Relaxed structures: Fm-3m Ir(111) on P-3m1 La2O3(0001)

9 cells of Ir(111) on 4 of La2O3(0001), with [01-1] along [11-20]; the film is strained by −3.5% and −3.5% in the plane and +1.9% along its normal. The learned potential PET-MAD placed the film on the substrate, for up to three pairs of terminations. DFT then relaxed up to 6 Å on each side of the interface, with the rest of the substrate held and the rest of the film rigid, and the same atoms of each slab alone.

The interface (Ir54La24O36), relaxed in r2SCAN+rVV10:
114
Lattice="7.8482 0 0 -3.9241 6.7967 0 0 0 43.2" pbc="T T F"
O -0.001 2.262 6.528
O 3.923 2.262 6.528
O -1.963 5.66 6.528
O 1.961 5.66 6.528
La 1.959 1.127 7.156
La 5.883 1.127 7.156
La -0.003 4.525 7.156
La 3.921 4.525 7.156
O 0.003 0.007 8.691
O 3.927 0.007 8.691
O -1.959 3.405 8.691
O 1.965 3.405 8.691
La -0.003 2.263 10.185
La 3.921 2.263 10.185
La -1.965 5.662 10.185
La 1.959 5.662 10.185
O 1.964 1.134 10.858
O 5.888 1.134 10.858
O 0.002 4.532 10.858
O 3.926 4.532 10.858
O 0 2.266 12.624
O 3.924 2.266 12.624
O -1.962 5.664 12.624
O 1.962 5.664 12.624
La 1.962 1.133 13.282
La 5.886 1.133 13.282
La 0 4.531 13.282
La 3.924 4.531 13.282
O 0 0 14.773
O 3.924 0 14.773
O -1.962 3.398 14.773
O 1.962 3.398 14.773
La 0 2.266 16.263
La 3.924 2.266 16.263
La -1.962 5.664 16.263
La 1.962 5.664 16.263
O 1.962 1.133 16.922
O 5.886 1.133 16.922
O 0 4.531 16.922
O 3.924 4.531 16.922
O 3.923 2.266 18.629
O -0.001 2.28 18.748
O 1.949 5.657 18.748
O -1.951 5.658 18.751
La 1.986 1.149 19.345
La 5.86 1.148 19.346
La 3.922 4.501 19.345
La 0 4.531 19.469
O 3.925 0.193 20.816
O 2.124 3.305 20.809
O 5.72 3.302 20.815
O 7.838 0.006 21.093
La 3.917 2.27 22.196
O -0.002 4.533 22.228
La -0.008 2.251 22.458
La -1.979 5.673 22.459
La 1.971 5.68 22.457
O 2.011 1.166 23.082
O 5.82 1.172 23.09
O 3.919 4.472 23.082
Ir 2.572 1.486 25.08
Ir 5.27 1.484 25.094
Ir 3.92 3.82 25.079
Ir -1.323 3.776 25.51
Ir 1.306 3.773 25.511
Ir -0.011 6.048 25.51
Ir -0.004 1.5 25.587
Ir -2.632 6.046 25.587
Ir 2.619 6.043 25.587
Ir 3.911 2.27 27.318
Ir 2.616 0.022 27.746
Ir 5.209 0.021 27.738
Ir 1.314 2.268 27.742
Ir 6.508 2.269 27.738
Ir -0.013 4.535 27.697
Ir 2.614 4.518 27.742
Ir 5.21 4.515 27.747
Ir 7.837 0.002 27.784
Ir 1.305 0.761 29.988
Ir 3.915 0.772 29.974
Ir 6.523 0.761 29.984
Ir -0.01 3.029 29.962
Ir 2.618 3.015 29.97
Ir 5.209 3.014 29.974
Ir -1.313 5.285 29.965
Ir 1.293 5.285 29.962
Ir 3.914 5.28 29.988
Ir -0.013 1.513 32.233
Ir 2.603 1.513 32.233
Ir 5.219 1.513 32.233
Ir -1.321 3.779 32.233
Ir 1.295 3.779 32.233
Ir 3.911 3.779 32.233
Ir -2.629 6.044 32.233
Ir -0.013 6.044 32.233
Ir 2.603 6.044 32.233
Ir 2.606 0.005 34.469
Ir 5.222 0.005 34.469
Ir 7.838 0.005 34.469
Ir 1.298 2.271 34.469
Ir 3.914 2.271 34.469
Ir 6.53 2.271 34.469
Ir -0.01 4.536 34.469
Ir 2.606 4.536 34.469
Ir 5.222 4.536 34.469
Ir 1.298 0.761 36.684
Ir 3.914 0.761 36.684
Ir 6.53 0.761 36.684
Ir -0.01 3.026 36.684
Ir 2.606 3.026 36.684
Ir 5.222 3.026 36.684
Ir -1.319 5.292 36.684
Ir 1.298 5.292 36.684
Ir 3.914 5.292 36.684

The strained slab of Fm-3m Ir(111) alone (Ir54), relaxed in r2SCAN+rVV10:
54
Lattice="7.8482 0 0 -3.9241 6.7967 0 0 0 25.6" pbc="T T F"
Ir -0.018 1.514 7.204
Ir 2.598 1.514 7.204
Ir 5.214 1.514 7.204
Ir -1.326 3.779 7.204
Ir 1.29 3.779 7.204
Ir 3.906 3.779 7.204
Ir -2.635 6.045 7.204
Ir -0.018 6.045 7.204
Ir 2.598 6.045 7.204
Ir 2.596 0.004 9.423
Ir 5.212 0.004 9.423
Ir 7.828 0.004 9.422
Ir 1.288 2.27 9.423
Ir 3.904 2.27 9.423
Ir 6.52 2.27 9.423
Ir -0.02 4.536 9.423
Ir 2.596 4.535 9.423
Ir 5.212 4.535 9.423
Ir 1.289 0.759 11.671
Ir 3.905 0.759 11.671
Ir 6.521 0.759 11.671
Ir -0.019 3.025 11.671
Ir 2.597 3.025 11.671
Ir 5.213 3.025 11.671
Ir -1.327 5.29 11.671
Ir 1.289 5.29 11.671
Ir 3.905 5.29 11.671
Ir -0.021 1.515 13.931
Ir 2.595 1.515 13.931
Ir 5.211 1.515 13.931
Ir -1.329 3.78 13.931
Ir 1.287 3.78 13.931
Ir 3.903 3.78 13.931
Ir -2.637 6.046 13.931
Ir -0.021 6.046 13.931
Ir 2.595 6.046 13.931
Ir 2.598 0.006 16.168
Ir 5.214 0.006 16.168
Ir 7.83 0.006 16.168
Ir 1.29 2.272 16.168
Ir 3.906 2.272 16.168
Ir 6.522 2.272 16.168
Ir -0.018 4.538 16.168
Ir 2.598 4.538 16.168
Ir 5.214 4.538 16.168
Ir 1.289 0.762 18.383
Ir 3.906 0.762 18.383
Ir 6.522 0.762 18.383
Ir -0.019 3.028 18.383
Ir 2.597 3.028 18.383
Ir 5.214 3.028 18.383
Ir -1.327 5.294 18.383
Ir 1.29 5.294 18.383
Ir 3.906 5.294 18.383
